Relaxed point defects in Ba4NiO6 (R-3c)

Each is one defect in a periodic cell, named by the atoms that it adds and removes. Nearby atoms may have rearranged, and its site needn't be the most stable one. Unless it was free, the lattice is the bulk crystal's, which may come from another functional.

One O vacancy (Ba24Ni6O35), relaxed in r2SCAN+rVV10:
65
Lattice="-5.0096 -8.6768 0 -5.0096 8.6768 0 0 -17.3537 -12.6031" pbc="T T T"
Ni -9.909 -17.351 -12.512
O -5.918 -21.528 -11.674
O -3.41 -20.354 -11.635
O -5.744 -18.697 -11.627
Ba -3.065 -17.649 -11.624
Ba -8.715 -14.342 -11.584
Ba -3.156 -11.397 -11.591
Ba -5.032 -14.493 -11.537
O -0.83 -16.046 -11.401
O -5.553 -10.13 -11.372
Ni -5.021 -20.207 -10.516
O -4.066 -15.781 -9.505
O -6.654 -14.683 -9.535
Ba -1.829 -14.187 -9.463
O -4.346 -13.027 -9.529
O -4.078 -18.928 -9.374
O -9.355 -13.003 -9.417
Ba -6.832 -11.843 -9.447
O -1.62 -11.402 -9.402
Ba -4.82 -8.662 -9.426
Ba -6.2 -17.378 -9.33
Ni -5.002 -14.474 -8.387
O -5.905 -9.962 -7.502
O -5.644 -7.211 -7.469
O -3.349 -8.834 -7.374
Ba -8.13 -8.39 -7.359
Ba -5.045 -2.949 -7.36
O -3.411 -14.31 -7.28
O -5.947 -13.151 -7.278
Ba -3.688 -11.582 -7.336
Ba -3.144 -6.085 -7.305
O -5.647 -15.921 -7.227
Ni -4.998 -8.677 -6.286
O -6.669 -3.089 -5.36
O -4.367 -1.488 -5.402
O -4.112 -4.25 -5.344
Ba -5.013 -14.422 -5.224
Ba -6.871 -11.256 -5.242
O -4.373 -10.132 -5.157
Ba -1.86 -8.981 -5.225
O -6.602 -8.532 -5.2
Ba -6.342 -5.807 -5.239
O -4.11 -7.388 -5.133
Ni -5.042 -2.93 -4.235
Ba -3.745 0.018 -3.255
O -8.435 -5.902 -3.218
O -0.68 -4.26 -3.205
O -3.467 -2.782 -3.159
O -5.998 1.641 -3.216
Ba -3.191 -5.467 -3.126
O -5.704 -4.364 -3.051
Ba -8.176 -3.187 -3.131
O -5.981 -1.586 -3.108
Ba -5.066 -8.72 -3.044
Ni -5.024 2.934 -2.079
O -2.047 -0.365 -1.466
O -4.283 -7.239 -1.052
Ba -6.864 -6.169 -1.086
Ba -4.983 -2.792 -1.086
Ba -6.824 0.347 -1.115
Ba -1.308 -2.827 -1.02
O -8.973 -1.279 -1.021
O -4.379 1.471 -0.986
O -6.625 3.093 -0.943
O -4.049 4.193 -0.937
